Relaxed structures from a DFT study of the reaction Cl* + H* → HCl(g) (recombinative desorption) at neighbouring atoms of two dimers in one row (Ge-Cl and Ge-H) on otherwise clean Ge(001)-2×1, strained by +1.5% in its plane

They can include metastable forms and reference structures, such as a clean host or a free molecule. Learned potentials proposed many of the starting structures, and made any amorphous part.

A slab (ClGe112H33), relaxed in r2SCAN+rVV10 with the first 64 atoms held:
146
Lattice="16.241 0 0 0 16.241 0 0 0 25" pbc="T T F"
H 2.03 0.848 6
H 6.09 0.848 6
H 10.151 0.848 6
H 14.211 0.848 6
H 2.03 3.212 6
H 6.09 3.212 6
H 10.151 3.212 6
H 14.211 3.212 6
H 2.03 4.908 6
H 6.09 4.908 6
H 10.151 4.908 6
H 14.211 4.908 6
H 2.03 7.272 6
H 6.09 7.272 6
H 10.151 7.272 6
H 14.211 7.272 6
H 2.03 8.969 6
H 6.09 8.969 6
H 10.151 8.969 6
H 14.211 8.969 6
H 2.03 11.333 6
H 6.09 11.333 6
H 10.151 11.333 6
H 14.211 11.333 6
H 2.03 13.029 6
H 6.09 13.029 6
H 10.151 13.029 6
H 14.211 13.029 6
H 2.03 15.393 6
H 6.09 15.393 6
H 10.151 15.393 6
H 14.211 15.393 6
Ge 2.03 2.03 6.987
Ge 6.09 2.03 6.987
Ge 10.151 2.03 6.987
Ge 14.211 2.03 6.987
Ge 2.03 6.09 6.987
Ge 6.09 6.09 6.987
Ge 10.151 6.09 6.987
Ge 14.211 6.09 6.987
Ge 2.03 10.151 6.987
Ge 6.09 10.151 6.987
Ge 10.151 10.151 6.987
Ge 14.211 10.151 6.987
Ge 2.03 14.211 6.987
Ge 6.09 14.211 6.987
Ge 10.151 14.211 6.987
Ge 14.211 14.211 6.987
Ge 0 2.03 8.387
Ge 4.06 2.03 8.387
Ge 8.12 2.03 8.387
Ge 12.181 2.03 8.387
Ge 0 6.09 8.387
Ge 4.06 6.09 8.387
Ge 8.12 6.09 8.387
Ge 12.181 6.09 8.387
Ge 0 10.151 8.387
Ge 4.06 10.151 8.387
Ge 8.12 10.151 8.387
Ge 12.181 10.151 8.387
Ge 0 14.211 8.387
Ge 4.06 14.211 8.387
Ge 8.12 14.211 8.387
Ge 12.181 14.211 8.387
Ge 8.06 0.001 9.784
Ge 12.191 0.004 9.785
Ge 16.174 0 9.779
Ge 4.116 4.057 9.771
Ge 8.1 4.062 9.779
Ge 12.244 4.061 9.777
Ge 16.228 4.059 9.78
Ge 4.073 8.121 9.783
Ge 8.061 8.122 9.776
Ge 12.203 8.12 9.778
Ge 16.179 8.122 9.777
Ge 4.125 12.183 9.775
Ge 8.112 12.177 9.794
Ge 12.238 12.177 9.785
Ge 16.23 12.183 9.783
Ge 4.077 16.239 9.788
Ge 2.063 4.059 11.079
Ge 10.181 4.053 11.074
Ge 1.994 8.122 11.081
Ge 10.128 8.134 11.068
Ge 2.069 12.185 11.079
Ge 10.191 12.189 11.11
Ge 1.991 16.239 11.079
Ge 10.118 16.233 11.091
Ge 6.106 4.044 11.261
Ge 14.241 4.052 11.269
Ge 6.067 8.13 11.271
Ge 14.186 8.126 11.276
Ge 6.111 12.196 11.272
Ge 14.241 12.193 11.269
Ge 6.066 16.227 11.285
Ge 14.179 16.238 11.276
Ge 2.026 2.029 12.449
Ge 2.027 6.09 12.45
Ge 10.151 6.102 12.42
Ge 10.155 2.038 12.458
Ge 10.124 10.126 12.469
Ge 2.029 10.154 12.45
Ge 2.028 14.212 12.458
Ge 10.117 14.224 12.475
Ge 6.08 2.023 12.725
Ge 14.207 2.027 12.726
Ge 6.046 6.079 12.687
Ge 14.226 6.083 12.706
Ge 6.069 10.165 12.714
Ge 14.219 10.165 12.717
Ge 14.189 14.214 12.731
Ge 6.115 14.207 12.753
Ge 0.093 1.902 14.039
Ge 8.202 1.857 14.045
Ge 3.955 2.148 14.04
Ge 12.083 2.144 14.047
Ge 12.092 5.946 13.998
Ge 3.951 5.962 14.046
Ge 8.179 6.059 13.965
Ge 0.097 6.212 14.038
Ge 0.097 10.033 14.036
Ge 8.196 10.245 14.004
Ge 3.956 10.283 14.044
Ge 12.097 10.358 14.033
Ge 3.97 14.081 14.042
Ge 0.083 14.336 14.038
Ge 12.064 14.077 14.052
Ge 8.25 14.26 14.059
Ge 9.149 3.975 14.83
Ge 0.992 4.055 14.81
Ge 3.062 8.125 14.809
Ge 11.401 8.155 14.786
Ge 0.991 12.188 14.813
Ge 3.061 16.231 14.811
Ge 11.161 16.227 14.799
Ge 8.898 8.14 15.088
Ge 8.951 12.218 15.277
Ge 3.394 4.053 15.632
Ge 11.551 4.066 15.63
Ge 0.657 8.123 15.623
Ge 3.392 12.185 15.634
Ge 0.658 16.237 15.626
Ge 8.774 16.198 15.608
Ge 11.505 12.2 15.673
H 8.252 12.172 16.652
Cl 8.486 8.064 17.239

A slab (ClGe112H35), relaxed in r2SCAN+rVV10 with the first 64 atoms held:
148
Lattice="16.241 0 0 0 16.241 0 0 0 25" pbc="T T F"
H 2.03 0.848 6
H 6.09 0.848 6
H 10.151 0.848 6
H 14.211 0.848 6
H 2.03 3.212 6
H 6.09 3.212 6
H 10.151 3.212 6
H 14.211 3.212 6
H 2.03 4.908 6
H 6.09 4.908 6
H 10.151 4.908 6
H 14.211 4.908 6
H 2.03 7.272 6
H 6.09 7.272 6
H 10.151 7.272 6
H 14.211 7.272 6
H 2.03 8.969 6
H 6.09 8.969 6
H 10.151 8.969 6
H 14.211 8.969 6
H 2.03 11.333 6
H 6.09 11.333 6
H 10.151 11.333 6
H 14.211 11.333 6
H 2.03 13.029 6
H 6.09 13.029 6
H 10.151 13.029 6
H 14.211 13.029 6
H 2.03 15.393 6
H 6.09 15.393 6
H 10.151 15.393 6
H 14.211 15.393 6
Ge 2.03 2.03 6.987
Ge 6.09 2.03 6.987
Ge 10.151 2.03 6.987
Ge 14.211 2.03 6.987
Ge 2.03 6.09 6.987
Ge 6.09 6.09 6.987
Ge 10.151 6.09 6.987
Ge 14.211 6.09 6.987
Ge 2.03 10.151 6.987
Ge 6.09 10.151 6.987
Ge 10.151 10.151 6.987
Ge 14.211 10.151 6.987
Ge 2.03 14.211 6.987
Ge 6.09 14.211 6.987
Ge 10.151 14.211 6.987
Ge 14.211 14.211 6.987
Ge 0 2.03 8.387
Ge 4.06 2.03 8.387
Ge 8.12 2.03 8.387
Ge 12.181 2.03 8.387
Ge 0 6.09 8.387
Ge 4.06 6.09 8.387
Ge 8.12 6.09 8.387
Ge 12.181 6.09 8.387
Ge 0 10.151 8.387
Ge 4.06 10.151 8.387
Ge 8.12 10.151 8.387
Ge 12.181 10.151 8.387
Ge 0 14.211 8.387
Ge 4.06 14.211 8.387
Ge 8.12 14.211 8.387
Ge 12.181 14.211 8.387
Ge 4.121 0.001 9.777
Ge 8.107 0.004 9.781
Ge 12.24 0.001 9.781
Ge 16.223 0 9.788
Ge 4.076 4.06 9.785
Ge 8.061 4.06 9.781
Ge 12.195 4.056 9.78
Ge 16.18 4.059 9.776
Ge 4.122 8.12 9.779
Ge 8.1 8.118 9.777
Ge 12.229 8.12 9.78
Ge 16.225 8.121 9.787
Ge 4.073 12.181 9.784
Ge 8.073 12.18 9.778
Ge 12.202 12.182 9.777
Ge 16.179 12.182 9.778
Ge 2.065 0 11.08
Ge 10.18 0 11.084
Ge 1.995 4.061 11.08
Ge 10.122 4.061 11.083
Ge 2.065 8.12 11.084
Ge 10.167 8.122 11.08
Ge 1.994 12.18 11.083
Ge 10.135 12.179 11.078
Ge 6.117 0.006 11.27
Ge 6.066 4.064 11.28
Ge 14.185 4.054 11.269
Ge 6.116 8.113 11.275
Ge 14.226 8.126 11.273
Ge 6.072 12.178 11.266
Ge 14.186 12.188 11.274
Ge 14.232 16.234 11.284
Ge 10.118 6.086 12.435
Ge 10.154 10.15 12.424
Ge 10.187 14.215 12.431
Ge 2.03 2.031 12.452
Ge 10.151 2.031 12.464
Ge 2.031 6.089 12.455
Ge 2.03 10.15 12.459
Ge 2.03 14.212 12.453
Ge 6.087 2.031 12.728
Ge 14.216 2.03 12.727
Ge 6.099 6.087 12.738
Ge 14.226 6.086 12.708
Ge 6.081 10.153 12.714
Ge 14.213 10.155 12.72
Ge 6.078 14.212 12.708
Ge 14.193 14.21 12.743
Ge 3.961 1.909 14.043
Ge 0.099 2.153 14.044
Ge 0.099 5.964 14.047
Ge 8.242 5.971 14.027
Ge 12.08 6.109 13.983
Ge 3.966 6.22 14.044
Ge 3.965 10.024 14.049
Ge 8.239 10.175 13.965
Ge 12.057 10.159 13.979
Ge 0.094 10.275 14.047
Ge 0.092 14.084 14.041
Ge 8.229 14.187 13.979
Ge 3.963 14.337 14.046
Ge 12.046 14.297 14.034
Ge 12.093 1.89 14.055
Ge 8.209 2.176 14.057
Ge 9.17 0.051 14.827
Ge 11.132 4.009 14.84
Ge 3.065 4.066 14.815
Ge 0.997 8.121 14.816
Ge 3.067 12.18 14.817
Ge 0.995 16.237 14.812
Ge 8.873 8.094 15.14
Ge 11.385 8.131 15.216
Ge 8.937 12.177 15.228
Ge 11.438 12.206 15.207
Ge 3.397 0.004 15.631
Ge 0.662 4.057 15.634
Ge 8.74 4.081 15.644
Ge 3.401 8.119 15.64
Ge 0.664 12.183 15.631
Ge 11.557 16.215 15.621
H 11.872 8.108 16.674
H 8.387 12.193 16.663
H 11.916 12.167 16.67
Cl 8.165 8.154 17.215

A slab (ClGe112H33), relaxed in r2SCAN+rVV10 with the first 64 atoms held:
146
Lattice="16.241 0 0 0 16.241 0 0 0 25" pbc="T T F"
H 2.03 0.848 6
H 6.09 0.848 6
H 10.151 0.848 6
H 14.211 0.848 6
H 2.03 3.212 6
H 6.09 3.212 6
H 10.151 3.212 6
H 14.211 3.212 6
H 2.03 4.908 6
H 6.09 4.908 6
H 10.151 4.908 6
H 14.211 4.908 6
H 2.03 7.272 6
H 6.09 7.272 6
H 10.151 7.272 6
H 14.211 7.272 6
H 2.03 8.969 6
H 6.09 8.969 6
H 10.151 8.969 6
H 14.211 8.969 6
H 2.03 11.333 6
H 6.09 11.333 6
H 10.151 11.333 6
H 14.211 11.333 6
H 2.03 13.029 6
H 6.09 13.029 6
H 10.151 13.029 6
H 14.211 13.029 6
H 2.03 15.393 6
H 6.09 15.393 6
H 10.151 15.393 6
H 14.211 15.393 6
Ge 2.03 2.03 6.987
Ge 6.09 2.03 6.987
Ge 10.151 2.03 6.987
Ge 14.211 2.03 6.987
Ge 2.03 6.09 6.987
Ge 6.09 6.09 6.987
Ge 10.151 6.09 6.987
Ge 14.211 6.09 6.987
Ge 2.03 10.151 6.987
Ge 6.09 10.151 6.987
Ge 10.151 10.151 6.987
Ge 14.211 10.151 6.987
Ge 2.03 14.211 6.987
Ge 6.09 14.211 6.987
Ge 10.151 14.211 6.987
Ge 14.211 14.211 6.987
Ge 0 2.03 8.387
Ge 4.06 2.03 8.387
Ge 8.12 2.03 8.387
Ge 12.181 2.03 8.387
Ge 0 6.09 8.387
Ge 4.06 6.09 8.387
Ge 8.12 6.09 8.387
Ge 12.181 6.09 8.387
Ge 0 10.151 8.387
Ge 4.06 10.151 8.387
Ge 8.12 10.151 8.387
Ge 12.181 10.151 8.387
Ge 0 14.211 8.387
Ge 4.06 14.211 8.387
Ge 8.12 14.211 8.387
Ge 12.181 14.211 8.387
Ge 4.118 0.002 9.773
Ge 8.102 -0.001 9.781
Ge 12.244 -0.001 9.777
Ge 16.227 0.002 9.781
Ge 4.074 4.061 9.787
Ge 8.06 4.061 9.784
Ge 12.191 4.056 9.785
Ge 16.174 4.061 9.779
Ge 4.125 8.119 9.777
Ge 8.111 8.123 9.79
Ge 12.241 8.122 9.782
Ge 16.23 8.12 9.784
Ge 4.072 12.18 9.783
Ge 8.062 12.18 9.776
Ge 12.204 12.182 9.777
Ge 16.179 12.18 9.777
Ge 2.063 0.003 11.079
Ge 10.183 0.003 11.075
Ge 1.99 4.064 11.081
Ge 10.119 4.061 11.091
Ge 2.07 8.119 11.08
Ge 10.191 8.108 11.099
Ge 1.994 12.179 11.082
Ge 10.129 12.165 11.067
Ge 6.109 0.013 11.266
Ge 14.24 0.008 11.272
Ge 6.064 4.072 11.282
Ge 14.179 4.064 11.276
Ge 6.114 8.11 11.275
Ge 14.24 8.113 11.272
Ge 6.065 12.175 11.27
Ge 14.186 12.178 11.274
Ge 2.027 14.213 12.447
Ge 10.149 14.198 12.421
Ge 2.026 2.031 12.452
Ge 10.154 2.018 12.461
Ge 2.029 6.092 12.458
Ge 10.12 6.076 12.47
Ge 2.029 10.149 12.455
Ge 10.125 10.162 12.452
Ge 6.08 2.037 12.724
Ge 14.206 2.035 12.725
Ge 6.105 6.093 12.749
Ge 14.191 6.09 12.732
Ge 6.069 10.143 12.714
Ge 14.212 10.143 12.717
Ge 6.052 14.219 12.697
Ge 14.223 14.217 12.712
Ge 3.956 1.914 14.042
Ge 12.082 1.926 14.049
Ge 0.091 2.159 14.041
Ge 8.201 2.199 14.046
Ge 0.085 5.966 14.038
Ge 8.241 6.011 14.048
Ge 3.967 6.223 14.047
Ge 12.086 9.97 14.027
Ge 8.206 10.109 13.992
Ge 0.092 10.268 14.038
Ge 0.098 14.089 14.038
Ge 8.19 14.215 13.973
Ge 3.949 14.34 14.045
Ge 12.088 14.363 14.007
Ge 12.064 6.233 14.051
Ge 3.959 10.019 14.05
Ge 0.991 0.006 14.811
Ge 9.138 0.076 14.829
Ge 3.061 4.072 14.814
Ge 11.157 4.084 14.802
Ge 0.992 8.115 14.814
Ge 3.061 12.176 14.81
Ge 11.363 12.164 14.796
Ge 8.98 8.087 15.205
Ge 8.88 12.17 15.163
Ge 3.393 0.008 15.631
Ge 11.542 0.006 15.629
Ge 0.658 4.064 15.627
Ge 8.77 4.096 15.622
Ge 3.395 8.119 15.644
Ge 0.657 12.178 15.622
Ge 11.528 8.116 15.682
H 8.564 12.214 16.666
Cl 7.989 8.144 17.177
